Relaxed structures: amorphous SiO2/HfO2 with an oxide layer of 50% Be and 50% Li

Each slab has the added oxide between SiO2 below and HfO2 above. Learned potentials melted, quenched and relaxed it. DFT then relaxed only its middle, for up to 12 steps.

A slab (Be4Hf24Li4O102Si24), relaxed in r2SCAN:
158
Lattice="10.5 0 0 0 10.5 0 0 0 27" pbc="T T F"
O 8.869 8.301 5.001
O 10.175 5.834 5.122
O 6.502 7.397 5.248
O 0.759 0.532 5.258
O 0.396 3.266 5.303
O 6.655 10.052 5.251
O 6.299 2.237 5.387
O 8.28 4 5.402
O 0.887 8.255 5.562
Si 7.415 8.677 5.645
Si 10.03 7.358 5.688
Si 9.808 4.388 5.796
O 5.803 4.938 5.8
Si 6.811 3.659 5.994
Si 0.844 1.93 6.109
Si 6.358 0.833 6.232
Si 0.954 9.727 6.244
Si 6.037 6.415 6.443
O 2.39 1.992 6.672
O 4.859 0.7 6.948
O 2.43 9.941 6.912
O 7.738 0.859 7.13
O 4.779 7.23 7.085
O 10.222 1.77 7.308
O 9.678 7.114 7.252
O 7.6 8.695 7.287
O 10.159 9.803 7.266
Si 3.263 0.778 7.382
O 9.866 4.404 7.411
O 6.827 3.411 7.59
O 7.197 6.24 7.602
Si 9.21 0.554 7.777
Si 8.287 7.394 8.02
O 2.878 5.903 8.152
O 1.579 3.632 8.405
O 4.265 3.652 8.409
Si 3.914 7.117 8.428
Si 0.125 4.256 8.8
O 3.377 0.979 8.936
Si 2.916 4.432 8.867
O 3.08 8.443 8.852
Si 5.845 3.57 8.954
O 8.744 0.157 9.325
Li 5.133 0.571 9.346
O 0.301 5.698 9.475
O 8.859 7.405 9.533
O 4.966 6.873 9.6
Li 1.97 1.805 9.707
O 6.198 2.178 9.744
O 9.971 3.247 9.877
O 6.432 9.082 9.941
O 6.103 4.642 10.231
Si 10.296 7.007 10.282
Si 2.498 8.837 10.328
O 2.744 4.377 10.437
O 1.145 7.915 10.454
Si 7.877 9.873 10.547
Si 5.403 8.033 10.645
O 1.961 10.324 10.679
O 3.942 8.623 11.2
Si 6.729 1.998 11.328
O 6.97 0.421 11.412
Si 9.802 2.814 11.442
O 8.739 9.005 11.506
O 8.208 2.61 11.616
O 0.346 1.568 11.665
Be 2.872 5.129 11.683
Si 5.805 5.405 11.698
O 6.206 7.086 11.714
O 9.901 6.474 11.767
Si 1.556 0.528 12.119
O 5.498 2.407 12.25
O 4.263 5.513 12.177
Li 8.233 7.5 12.371
O 10.219 3.963 12.488
O 2.826 1.274 12.763
O 1.781 5.535 12.761
O 6.723 4.932 12.928
Si 0.143 5.479 12.854
O 1.123 9.796 13.047
Hf 4.292 2.202 13.842
Be 3.079 5.295 13.837
Li 5.049 7.33 13.814
O 3.396 3.822 14.1
O 9.974 5.992 14.226
O 3.458 6.614 14.544
O 6.226 2.854 14.797
O 6.67 7.024 14.864
Hf 6.651 4.962 14.952
Hf 1.21 9.716 14.985
O 9.782 10.069 15.23
O 4.609 0.932 15.572
Be 7.254 8.207 15.648
O 1.587 1.004 15.683
O 3.077 9.118 15.666
O 6.989 9.809 15.789
O 4.98 4.906 16.015
O 8.33 4.734 16.145
O 1.371 5.543 16.12
O 0.858 7.95 16.088
Hf 6.528 1.455 16.199
Hf 9.906 6.441 16.162
Hf 2.836 7.147 16.248
O 8.576 7.94 16.535
O 8.458 1.654 16.713
Hf 8.854 10.006 16.829
Hf 4.43 9.973 17.035
O 4.565 7.943 17.258
Hf 1.405 1.439 17.535
O 0.071 3.022 17.532
O 2.846 3.116 17.611
O 6.49 3.076 17.587
Hf 8.562 3.462 17.698
Hf 4.768 4.14 17.749
Hf 1.415 4.548 17.763
O 6.074 0.355 17.936
O 2.99 0.274 18.113
O 10.299 0.251 18.069
O 10.015 5.472 18.057
O 3.163 5.72 18.092
O 6.09 5.763 18.197
Be 5.147 6.977 18.257
O 1.278 1.895 19.756
O 4.781 1.89 19.755
O 8.286 1.894 19.759
O 1.281 7.146 19.768
O 4.784 7.141 19.764
O 8.289 7.143 19.763
O 4.786 9.863 19.95
O 1.285 4.618 19.963
O 4.781 4.614 19.953
O 8.286 4.617 19.958
O 1.285 9.865 19.955
O 8.29 9.866 19.953
Hf 3.036 0.48 20.235
Hf 6.537 0.481 20.239
Hf 10.037 0.485 20.241
Hf 6.534 5.731 20.244
Hf 3.034 5.732 20.251
Hf 10.036 5.735 20.252
Hf 1.283 3.143 21.346
Hf 4.782 3.143 21.341
Hf 8.284 3.146 21.345
Hf 4.787 8.397 21.345
Hf 8.288 8.397 21.346
Hf 1.286 8.399 21.351
O 3.031 1.85 21.706
O 6.533 1.85 21.712
O 10.034 1.852 21.716
O 3.036 7.104 21.722
O 6.539 7.101 21.716
O 10.035 7.105 21.726
O 3.035 4.292 21.778
O 6.53 4.292 21.768
O 10.033 4.294 21.778
O 3.039 9.546 21.769
O 6.537 9.544 21.767
O 10.037 9.548 21.773

A slab (Be4Hf24Li4O102Si24), relaxed in r2SCAN:
158
Lattice="10.5 0 0 0 10.5 0 0 0 28" pbc="T T F"
O 4.819 0.511 5.452
O 2.461 5.691 5.615
O 5.513 8.206 5.604
O 1.726 8.403 5.719
O 7.354 10.024 5.719
O 10.147 10.12 5.692
O 2.208 0.648 5.78
O 3.628 3.132 5.806
O 5.112 5.533 5.792
O 7.657 6.452 5.757
O 10.402 6.494 5.986
Si 5.764 9.775 6.047
Si 3.611 1.467 6.128
Si 3.704 4.766 6.218
Si 6.106 6.777 6.195
Si 1.202 9.896 6.198
Si 1.471 6.856 6.253
Si 8.765 9.824 6.536
Si 8.962 6.721 6.727
O 8.879 8.307 7.132
O 8.666 0.412 7.726
O 3.866 1.414 7.729
O 5.441 9.821 7.654
O 3.632 4.993 7.839
O 6.324 6.992 7.801
O 1.096 9.805 7.803
O 8.414 3.063 7.874
O 1.766 6.825 7.862
O 8.94 5.704 8.007
Si 5.03 0.634 8.545
Si 7.987 1.631 8.523
O 6.371 1.542 8.596
Si 3.048 6.274 8.683
Si 8.961 4.293 8.804
O 4.09 7.516 8.882
O 1.322 1.679 9.209
O 0.04 3.918 9.164
Si 1.212 0.035 9.276
Si 5.641 7.105 9.251
O 10.285 10.141 9.941
O 8.393 1.519 10.045
O 6.01 5.719 10.024
O 4.665 0.401 10.063
O 2.442 5.902 10.108
Si 0.691 2.816 10.212
O 8.139 4.299 10.159
O 6.154 8.255 10.303
Li 8.098 8.514 10.385
O 2.309 10.07 10.372
Si 9.441 0.663 10.882
Si 7.314 5.4 11.011
O 8.234 6.736 11.097
O 1.62 3.735 11.183
Si 3.658 10.437 11.248
O 10.425 1.879 11.358
Si 1.629 5.391 11.403
O 8.586 10.098 11.712
O 0.279 6.161 11.829
O 4.212 9.046 11.844
Si 5.549 8.185 11.885
Be 9.432 6.925 12.032
O 5.078 6.696 12.246
O 3.703 0.971 12.475
Li 3.461 2.82 12.458
O 7.113 4.778 12.471
O 2.616 5.579 12.641
O 6.724 8.724 12.826
O 4.715 4.17 13.028
O 9.302 8.073 13.112
Si 8.232 9.311 13.133
Si 4.142 5.722 13.168
O 6.755 2.276 13.262
Si 6.304 3.781 13.529
Li 0.587 7.299 13.658
Be 4.183 0.255 14.008
Be 6.758 0.991 14.091
O 8.1 0.021 14.178
O 3.11 9.764 14.354
O 3.991 6.363 14.579
O 5.492 0.519 14.819
Li 9.55 0.995 15.035
O 6.353 4.236 15.048
O 0.791 0.289 15.223
O 1.159 8.045 15.168
Si 1.833 9.533 15.242
Be 3.581 5.958 15.93
O 7.295 2.206 16.842
O 10.023 2.34 16.815
O 2.285 5.703 16.771
O 4.803 2.346 16.874
O 10.194 5.768 16.907
O 4.786 5.897 16.897
O 4.817 9.19 16.942
O 2.182 9.511 16.888
Hf 5.911 0.523 17.041
O 2.026 2.385 17.045
O 7.298 5.907 17.042
O 7.306 9.254 16.957
Hf 6.072 3.997 17.066
O 10.152 9.329 17.11
Hf 0.677 7.555 17.213
Hf 0.726 0.669 17.338
Hf 0.722 4.015 17.355
Hf 6.055 7.587 17.399
Hf 3.472 2.331 18.441
Hf 8.554 2.28 18.428
Hf 3.45 5.791 18.545
Hf 8.671 5.785 18.471
Hf 3.469 9.315 18.484
Hf 8.636 9.346 18.483
O 4.543 0.559 18.598
O 4.555 4.092 18.637
O 9.75 0.641 18.746
O 9.781 4.014 18.731
O 9.731 7.514 18.687
O 7.25 4.005 18.837
O 4.56 7.537 18.828
O 1.992 7.565 18.794
O 2.025 0.541 18.936
O 7.21 0.562 18.864
O 1.983 4.164 18.936
O 7.253 7.606 18.996
O 3.134 2.315 20.586
O 8.387 2.315 20.604
O 3.13 5.814 20.586
O 8.382 5.819 20.604
O 3.135 9.328 20.587
O 8.39 9.325 20.605
O 0.604 2.315 20.791
O 5.861 2.317 20.796
O 0.602 5.814 20.787
O 5.856 5.819 20.79
O 0.607 9.317 20.792
O 5.862 9.32 20.796
Hf 1.722 0.567 21.073
Hf 6.976 0.569 21.09
Hf 1.718 4.065 21.07
Hf 6.972 4.068 21.086
Hf 1.716 7.566 21.069
Hf 6.971 7.568 21.087
Hf 4.381 2.317 22.177
Hf 9.639 2.313 22.187
Hf 4.38 5.817 22.175
Hf 9.636 5.813 22.186
Hf 4.384 9.32 22.175
Hf 9.641 9.315 22.187
O 3.091 0.572 22.548
O 3.087 4.069 22.543
O 3.087 7.569 22.538
O 0.288 0.564 22.607
O 5.531 0.567 22.609
O 8.345 0.568 22.566
O 0.283 4.064 22.605
O 5.527 4.07 22.604
O 8.341 4.066 22.56
O 0.284 7.562 22.602
O 5.526 7.568 22.606
O 8.341 7.568 22.561

A slab (Be4Hf24Li4O102Si24), relaxed in r2SCAN:
158
Lattice="10.5 0 0 0 10.5 0 0 0 27" pbc="T T F"
O 3.032 5.545 5.009
O 1.016 7.548 5.043
O 3.666 2.724 5.085
O 10.329 9.98 5.234
O 8.821 7.913 5.31
O 6.169 8.656 5.434
O 4.324 0.111 5.47
O 1.853 0.997 5.617
O 9.912 2.078 5.73
O 6.963 6.157 5.674
Si 2.386 6.914 5.691
O 3.54 8.05 5.671
Si 10.304 8.427 5.712
Si 3.625 4.202 5.775
Si 3.38 1.358 5.937
Si 7.364 7.682 5.977
Si 4.714 9.126 6.015
Si 0.332 0.782 6.052
O 5.187 4.408 6.142
O 7.902 3.769 6.162
O 10.488 4.592 6.454
Si 6.7 4.818 6.52
Si 9.413 3.357 6.598
O 2.556 3.998 6.998
O 1.871 6.428 7.174
O 10.494 8.426 7.342
Si 1.29 4.928 7.41
O 3.558 1.579 7.544
O 7.48 7.823 7.577
O 4.841 9.188 7.616
O 0.295 0.471 7.656
O 6.757 5.049 8.131
O 9.469 2.91 8.158
Si 10.331 9.633 8.431
O 5.635 0.956 8.842
Si 4.412 2.049 8.817
O 4.723 3.605 8.758
O 0.894 4.453 8.939
O 8.789 9.672 8.911
Si 7.741 8.428 9.046
Si 5.189 9.886 9.031
Si 10.379 3.248 9.449
Si 5.82 4.627 9.37
O 6.409 9.076 9.705
O 0.739 9.158 9.692
O 8.207 7.273 10.047
O 3.941 9.886 10.073
O 0.652 2.024 10.181
O 3.643 1.952 10.219
O 5.208 5.854 10.222
O 6.796 3.765 10.292
O 9.414 3.724 10.639
O 0.055 6.619 10.804
Si 0.61 8.177 10.98
Si 3.665 0.616 11.123
Si 7.989 3.922 11.33
Li 1.639 5.004 11.46
Si 8.996 6.967 11.464
O 2.204 0.659 11.805
Si 1.044 1.813 11.776
Si 4.665 6.074 11.78
O 1.971 8.21 11.778
O 9.772 8.586 11.84
O 8.216 5.45 11.895
O 3.302 5.356 12.088
O 4.492 7.718 12.077
O 4.785 0.649 12.288
O 1.486 3.242 12.391
Li 6.958 9.345 12.416
O 7.504 2.921 12.465
O 10.426 1.164 12.74
O 7.875 7.588 12.717
Be 7.155 6.22 12.818
O 5.786 5.662 12.888
Si 3.132 8.108 12.884
O 7.634 0.368 13.388
Be 9.384 8.015 13.415
O 10.094 6.613 13.501
Si 7.243 1.921 13.688
O 3.223 9.505 13.728
Be 2.127 3.41 13.772
Hf 4.139 0.822 14.207
O 2.801 7.169 14.168
Li 3.833 5.478 14.27
Hf 9.529 0.54 14.351
O 5.824 2.104 14.489
O 2.839 2.222 14.523
O 9.595 9.068 14.493
O 8.448 2.276 14.696
O 2.154 4.608 14.782
Hf 0.451 5.846 15.069
O 10.32 4.055 15.478
Hf 2.724 8.548 15.74
O 4.293 10.18 15.858
O 4.563 4.724 16.042
O 1.199 9.878 15.998
O 7.67 4.414 16.093
O 1.123 7.361 16.194
O 9.821 0.992 16.341
Hf 6.075 3.259 16.485
Hf 2.75 3.498 16.499
O 9.304 6.591 16.503
Hf 9.801 8.55 16.486
Hf 9.188 2.959 16.608
O 7.905 9.007 16.581
O 4.319 2.198 17.023
O 3.805 7.545 17
O 7.307 1.954 17.198
O 1.367 2.341 17.289
Be 6.74 8.5 17.371
O 6.42 7.001 17.615
Hf 0.94 0.46 17.69
Hf 7.979 5.649 17.683
Hf 4.569 5.925 17.742
Li 7.896 0.215 17.825
Hf 4.526 0.33 17.763
O 2.916 4.645 18.091
O 2.751 10.025 18.135
O 9.379 4.206 18.177
O 6.158 4.461 18.187
O 9.975 9.608 18.207
O 6.082 9.683 18.176
O 0.971 0.475 19.86
O 4.478 0.477 19.855
O 7.981 0.471 19.864
O 0.968 5.722 19.86
O 4.477 5.722 19.856
O 7.973 5.721 19.86
O 0.972 3.198 20.048
O 4.475 3.201 20.049
O 7.972 3.194 20.049
O 4.48 8.452 20.04
O 7.982 8.447 20.051
O 0.976 8.45 20.051
Hf 2.722 4.318 20.342
Hf 6.226 4.318 20.343
Hf 9.721 4.317 20.342
Hf 2.729 9.569 20.338
Hf 6.232 9.57 20.338
Hf 9.729 9.57 20.349
Hf 0.974 1.734 21.441
Hf 4.476 1.735 21.438
Hf 7.974 1.733 21.444
Hf 0.973 6.984 21.44
Hf 4.476 6.987 21.433
Hf 7.975 6.982 21.442
O 2.73 0.446 21.805
O 6.226 0.446 21.807
O 9.729 0.445 21.821
O 2.724 5.698 21.806
O 6.226 5.696 21.812
O 9.723 5.693 21.812
O 2.723 2.886 21.869
O 6.224 2.887 21.873
O 9.722 2.885 21.869
O 2.729 8.137 21.863
O 6.224 8.137 21.863
O 9.726 8.135 21.876

A slab (Be4Hf24Li4O102Si24), relaxed in r2SCAN:
158
Lattice="10.5 0 0 0 10.5 0 0 0 28" pbc="T T F"
O 9.397 2.346 5.477
O 0.727 4.237 5.51
O 8.346 4.826 5.484
O 1.41 1.772 5.946
Si 9.644 3.925 5.878
O 10.32 10.194 5.968
O 6.551 6.678 6.09
O 3.377 3.662 6.154
Si 10.37 1.303 6.263
Si 1.814 3.294 6.357
O 2.364 9.515 6.471
Si 7.235 5.285 6.6
O 6.019 4.172 6.745
O 4.699 8.564 6.696
Si 0.819 9.331 6.922
O 4.219 6.012 7.015
Si 4.443 4.417 7.138
Si 5.361 7.169 7.082
O 0.429 7.787 7.251
O 9.6 4.135 7.465
Si 3.451 9.07 7.6
O 9.992 1.498 7.844
O 1.483 3.366 7.955
O 7.773 5.666 8.11
O 2.749 7.837 8.437
O 0.869 9.965 8.422
Si 0.24 4.218 8.584
Si 1.226 7.245 8.599
O 5.928 7.349 8.61
O 4.053 10.207 8.603
O 4.112 3.984 8.662
O 0.948 5.666 8.695
Si 10.428 0.563 9.098
Si 7.274 6.66 9.271
O 6.543 10.082 9.361
O 5.147 1.831 9.642
O 8.19 7.944 9.559
O 9.108 10.375 9.691
Si 5.109 0.221 9.761
Si 4.212 3.086 10.021
O 10.199 3.917 10.026
Li 4.356 7.686 9.952
O 0.68 7.805 10.007
Si 7.86 9.458 10.11
O 0.659 1.257 10.338
O 7.072 5.628 10.486
O 2.774 2.602 10.57
O 4.822 3.935 11.248
O 4.669 10.285 11.254
Si 1.566 1.994 11.454
Si 1.065 7.443 11.538
O 5.285 7.646 11.534
Si 10.354 4.432 11.557
O 2.708 7.405 11.554
O 7.585 9.423 11.677
O 0.515 5.902 11.799
Si 7.65 5.411 11.982
O 8.848 4.333 12.083
O 0.746 3.233 12.2
O 8.295 6.825 12.363
Si 4.063 7.25 12.48
O 0.693 8.717 12.456
O 1.902 1.092 12.743
Si 4.959 4.432 12.774
Hf 5.909 9.638 12.76
Li 2.43 9.749 12.762
O 6.511 4.83 12.974
O 4.058 5.739 13.052
O 6.732 0.912 13.176
Be 10.034 9.479 13.236
O 9.798 0.476 13.617
O 4.112 8.351 13.674
O 4.472 3.384 13.915
Si 8.277 7.391 13.883
O 6.755 8.014 13.981
O 9.371 8.504 14.17
Hf 7.997 1.367 14.547
Hf 0.663 1.696 14.455
O 9.394 2.861 14.62
O 1.897 3.417 14.666
O 8.727 6.145 14.796
O 1.546 6.145 14.905
O 5.344 10.061 14.934
Be 1.012 4.752 14.963
Li 0.267 7.49 15.013
Si 3.462 3.462 15.185
Hf 5.393 8.102 15.525
O 1.762 0.531 15.634
O 8.285 10.47 15.893
O 6.676 1.995 16.192
O 3.818 2.217 16.22
Be 9.657 3.313 16.173
O 3.549 4.658 16.245
O 0.137 4.612 16.259
O 3.701 7.394 16.45
O 7 7.096 16.457
Hf 5.184 0.679 16.607
O 10.392 1.931 16.597
Hf 8.954 5.889 16.75
Hf 1.977 6.046 16.91
O 0.077 7.2 17.04
O 8.417 3.947 17.081
Si 1.936 0.404 17.258
O 5.708 9.254 17.316
Hf 9.401 0.339 17.422
O 3.391 10.175 17.433
O 0.765 9.855 17.75
Hf 6.957 2.959 18.092
Hf 3.632 3.342 18.143
O 5.417 4.155 18.247
Hf 7.18 8.023 18.225
Be 10.457 8.395 18.156
O 8.955 9.044 18.236
O 2.043 1.659 18.338
O 2.053 4.502 18.272
Hf 3.793 8.308 18.256
Li 0.628 3.177 18.362
O 5.356 1.541 18.502
O 8.494 1.551 18.633
O 8.487 6.517 18.613
O 2.128 7.238 18.564
O 5.343 7.137 18.729
O 0.078 2.878 20.267
O 3.584 2.874 20.265
O 7.085 2.876 20.266
O 0.077 8.13 20.279
O 3.584 8.126 20.277
O 7.085 8.128 20.278
O 0.085 0.35 20.466
O 3.586 0.347 20.462
O 7.087 0.348 20.466
O 0.087 5.603 20.473
O 3.587 5.601 20.469
O 7.088 5.601 20.47
Hf 1.836 1.464 20.748
Hf 5.338 1.463 20.748
Hf 8.835 1.466 20.751
Hf 1.836 6.716 20.762
Hf 5.338 6.715 20.762
Hf 8.836 6.719 20.765
Hf 0.086 4.127 21.854
Hf 3.587 4.125 21.851
Hf 7.087 4.125 21.853
Hf 0.085 9.383 21.861
Hf 3.586 9.381 21.857
Hf 7.086 9.381 21.86
O 1.835 2.833 22.219
O 5.336 2.832 22.22
O 8.835 2.833 22.226
O 1.833 8.087 22.232
O 5.335 8.086 22.234
O 8.833 8.087 22.24
O 1.837 0.028 22.279
O 5.335 0.028 22.28
O 8.836 0.03 22.282
O 1.84 5.273 22.285
O 5.337 5.272 22.284
O 8.838 5.274 22.286

A slab (Be4Hf24Li4O102Si24), relaxed in r2SCAN:
158
Lattice="10.5 0 0 0 10.5 0 0 0 27" pbc="T T F"
O 9.19 0.723 5.096
O 6.332 1.3 5.075
O 3.861 0.31 5.239
O 1.359 10.039 5.322
O 3.289 8.157 5.502
O 3.444 5.372 5.655
Si 7.74 1.018 5.85
Si 4.929 1.329 5.929
Si 2.856 9.693 5.885
Si 10.483 0.13 5.967
O 4.402 2.863 6.009
Si 3.821 6.833 6.281
O 5.456 6.79 6.299
Si 3.469 4.04 6.604
O 7.414 4.981 6.568
O 7.447 10.14 6.631
O 1.947 3.514 6.654
O 8.003 7.577 6.665
O 0.426 1.409 6.837
O 7.867 2.301 6.836
O 9.841 3.925 6.802
O 9.927 9.384 6.84
Si 6.879 6.454 6.993
Si 0.567 2.962 7.229
Si 8.284 3.799 7.264
Si 8.409 9.022 7.269
O 5.157 0.792 7.463
O 3.045 9.826 7.515
O 3.082 6.84 7.76
O 3.98 4.497 8.11
O 5.314 8.679 8.283
Si 4.472 10.071 8.288
O 6.716 6.516 8.612
O 0.556 2.949 8.847
O 8.104 3.951 8.856
O 8.279 9.181 8.861
Si 3.271 5.702 8.999
Si 5.833 7.626 9.355
O 5.722 2.584 9.458
O 1.803 5.897 9.657
O 4.51 0.164 9.83
O 3.013 2.245 9.772
Si 7.015 3.443 10.005
O 4.585 6.736 9.988
Si 1.442 2.493 10.138
Si 4.504 1.813 10.267
Si 7.987 9.104 10.444
O 3.66 4.667 10.463
O 6.444 8.456 10.59
O 0.945 1.021 10.668
O 6.392 4.828 10.655
Si 4.946 5.385 10.996
O 8.822 7.915 11.09
O 8.095 10.495 11.133
O 1.243 3.727 11.206
Si 1.501 5.359 11.185
O 7.568 2.648 11.286
O 0.097 6.168 11.46
O 0.584 8.959 11.746
Li 5.105 9.434 11.711
O 4.81 1.996 11.846
Si 1.138 0.004 11.922
Be 7.722 1.222 11.869
Si 10.13 7.634 11.958
O 2.677 10.41 12.422
O 2.317 5.903 12.479
O 4.955 5.716 12.57
Be 6.084 2.41 12.699
O 4.26 8.279 12.892
O 0.337 0.786 13.089
Be 3 9.075 13.104
O 6.943 1.214 13.223
O 7.373 6 13.433
O 9.713 7.334 13.517
Si 6.022 5.19 13.711
Li 3.567 1.002 13.848
O 6.121 3.592 13.803
Li 0.778 5.54 13.847
Hf 3.458 6.752 13.999
O 2.129 8.382 14.166
Si 8.698 6.331 14.309
Si 10.019 0.529 14.422
O 8.947 9.84 14.385
O 9.502 4.953 14.537
Be 7.581 1.508 14.553
O 9.119 1.875 14.702
O 2.269 5.374 15.048
O 5.189 5.612 15.031
O 3.536 0.152 15.632
O 0.446 0.025 15.695
O 8.176 7.11 15.67
O 7.01 2.008 15.925
O 0.658 2.577 15.976
O 3.824 7.762 15.951
O 3.86 2.953 16.08
Hf 9.279 3.537 16.07
Hf 2.231 9.125 16.12
O 0.445 7.941 16.199
Hf 9.123 9.022 16.23
Hf 5.763 3.686 16.338
Hf 2.059 3.954 16.424
Li 5.456 9.148 16.537
O 7.249 9.619 16.481
O 7.639 4.655 16.607
O 0.053 4.861 16.943
Hf 3.793 1.209 17.431
Hf 7.286 6.46 17.549
Hf 7.196 0.791 17.616
Hf 0.435 1.211 17.567
O 5.465 5.247 17.627
Hf 0.598 6.603 17.64
Hf 3.991 6.627 17.614
O 2.092 0.023 17.721
O 9.27 10.465 17.693
O 5.35 0.057 17.81
O 2.402 5.381 17.784
O 9.209 2.551 17.903
O 5.684 2.559 18.011
O 9.106 7.489 18.024
O 5.761 7.73 17.985
O 2.263 7.899 18.021
O 2.142 2.567 18.068
O 0.423 1.382 19.683
O 3.919 1.383 19.684
O 7.422 1.383 19.684
O 0.423 6.633 19.687
O 3.92 6.633 19.688
O 7.419 6.634 19.688
O 0.42 3.904 19.875
O 3.921 3.905 19.88
O 7.421 3.905 19.878
O 0.42 9.154 19.878
O 3.924 9.157 19.877
O 7.42 9.155 19.881
Hf 2.17 2.787 20.168
Hf 5.67 2.788 20.168
Hf 9.171 2.787 20.168
Hf 2.172 8.037 20.171
Hf 5.67 8.036 20.174
Hf 9.171 8.037 20.172
Hf 0.421 0.122 21.264
Hf 3.922 0.122 21.266
Hf 7.421 0.12 21.267
Hf 0.421 5.37 21.266
Hf 3.92 5.371 21.269
Hf 7.421 5.371 21.267
O 2.17 1.411 21.641
O 5.672 1.405 21.636
O 9.171 1.407 21.637
O 2.171 6.661 21.643
O 5.668 6.656 21.643
O 9.171 6.658 21.641
O 2.168 4.219 21.695
O 5.672 4.216 21.697
O 9.171 4.217 21.695
O 2.172 9.471 21.694
O 5.67 9.465 21.702
O 9.172 9.467 21.699

A slab (Be4Hf24Li4O102Si24), relaxed in r2SCAN:
158
Lattice="10.5 0 0 0 10.5 0 0 0 28" pbc="T T F"
O 3.067 4.83 5.489
O 5.625 4.54 5.609
O 4.667 7.1 5.557
O 2.52 8.545 5.684
O 5.421 1.825 5.87
O 1.335 2.779 5.899
O 0.708 10.421 5.942
Si 4.436 5.567 6.003
O 0.04 7.7 6.019
O 4.965 9.688 6.002
O 9.241 5.176 6.13
Si 4.02 8.399 6.294
O 3.071 0.876 6.39
O 7.597 3.036 6.368
Si 1.106 8.886 6.402
Si 1.522 1.25 6.504
Si 5.995 3.208 6.474
Si 2.011 4.146 6.531
Si 4.64 0.647 6.636
Si 10.241 6.297 6.797
O 1.077 5.396 6.985
Si 8.636 4.002 7.099
O 4.352 5.691 7.624
O 9.753 3.099 7.84
O 2.792 3.655 7.884
O 3.855 8.33 7.923
O 1.115 1.322 8.05
O 5.402 3.393 7.998
O 1.316 8.785 8.028
O 5.012 0.699 8.22
O 9.558 6.74 8.216
O 7.817 4.798 8.255
Si 4.153 4.334 8.483
Si 10.461 2.067 8.858
Si 2.661 8.774 8.946
Si 8.626 5.834 9.185
O 3.127 10.155 9.646
Si 4.508 0.494 9.74
O 0.987 3.025 9.773
O 7.587 6.93 9.808
O 9.675 1.221 9.932
O 3.578 4.474 10
O 2.361 7.676 10.101
O 9.281 4.982 10.415
O 4.216 1.931 10.451
Si 2.074 3.93 10.476
O 5.523 10.285 10.79
O 1.36 5.282 10.904
O 0.751 9.474 10.915
O 6.022 5.239 11.016
Si 6.644 6.716 11.087
O 5.385 7.777 11.222
O 10.26 7.168 11.292
Si 1.176 7.99 11.271
Li 3.532 6.959 11.44
Si 10.367 5.571 11.488
Hf 10.371 0.566 11.74
O 2.429 3.128 11.892
Si 3.887 2.356 11.984
Si 5.384 9.225 12.024
Be 5.492 4.716 12.288
O 8.65 0.052 12.397
O 7.433 6.96 12.482
O 1.959 7.417 12.544
O 0.014 2.294 12.718
O 4.817 3.443 12.688
O 3.925 9.186 12.75
O 3.729 1.117 12.941
O 10.286 4.893 12.944
Li 8.867 3.391 13.011
O 6.554 9.349 13.123
O 1.381 10.405 13.218
Si 2.96 10.303 13.493
O 5.428 5.634 13.574
Si 7.662 10.454 13.663
Hf 1.122 3.525 13.824
O 6.589 1.18 13.87
Si 6.883 6.411 13.917
O 2.411 5.253 14.022
Be 2.054 6.822 13.967
O 7.984 5.301 14.229
O 2.797 2.78 14.846
Hf 4.137 4.434 14.764
Li 0.813 9.315 14.783
O 8.228 2.819 14.851
O 8.661 10.487 14.981
Si 6.752 2.164 15.14
O 6.516 7.424 15.104
O 2.04 7.822 15.089
O 3.097 10.19 15.123
O 5.57 3.193 15.315
O 0.054 3.073 15.428
Be 3.1 8.655 15.706
Hf 9.037 4.643 15.768
O 0.134 5.693 16.235
Hf 9.282 1.519 16.337
O 0.753 0.655 16.493
Hf 2.714 1.518 16.475
O 4.404 5.483 16.458
O 7.078 1.437 16.572
O 7.51 5.624 16.802
O 4.549 0.934 16.945
O 4.068 8.365 16.872
Hf 5.829 7.09 16.958
O 8.8 3.317 17.389
O 2.897 3.12 17.599
Be 5.873 1.715 17.659
O 0.472 8.253 17.749
Hf 0.588 6.311 17.999
O 6.257 8.659 18.051
O 5.801 3.27 18.177
Hf 4.583 9.848 18.237
O 9.374 0.551 18.349
Hf 4.062 4.529 18.28
Hf 0.622 10.079 18.255
Hf 7.464 4.443 18.384
O 2.523 0.254 18.511
Li 7.55 10.002 18.535
O 2.464 5.84 18.712
O 5.811 5.855 18.728
O 6 0.666 18.843
O 9.358 5.821 18.803
O 0.677 4.632 20.398
O 4.174 4.63 20.399
O 7.674 4.631 20.397
O 0.675 9.882 20.396
O 4.174 9.88 20.397
O 7.675 9.881 20.395
O 0.677 1.909 20.591
O 4.176 1.908 20.591
O 7.675 1.907 20.59
O 0.676 7.158 20.591
O 4.176 7.156 20.594
O 7.676 7.157 20.59
Hf 2.425 0.795 20.881
Hf 5.925 0.794 20.88
Hf 9.426 0.795 20.879
Hf 2.425 6.044 20.883
Hf 5.925 6.044 20.882
Hf 9.426 6.044 20.882
Hf 0.676 3.38 21.98
Hf 4.176 3.379 21.982
Hf 7.676 3.379 21.981
Hf 0.676 8.631 21.981
Hf 4.177 8.63 21.981
Hf 7.676 8.63 21.978
O 2.427 2.232 22.405
O 5.926 2.234 22.405
O 9.425 2.232 22.404
O 2.423 4.675 22.357
O 5.925 4.676 22.357
O 9.425 4.673 22.354
O 2.426 7.483 22.407
O 5.927 7.485 22.404
O 9.426 7.483 22.406
O 2.423 9.925 22.355
O 5.926 9.925 22.354
O 9.424 9.924 22.352
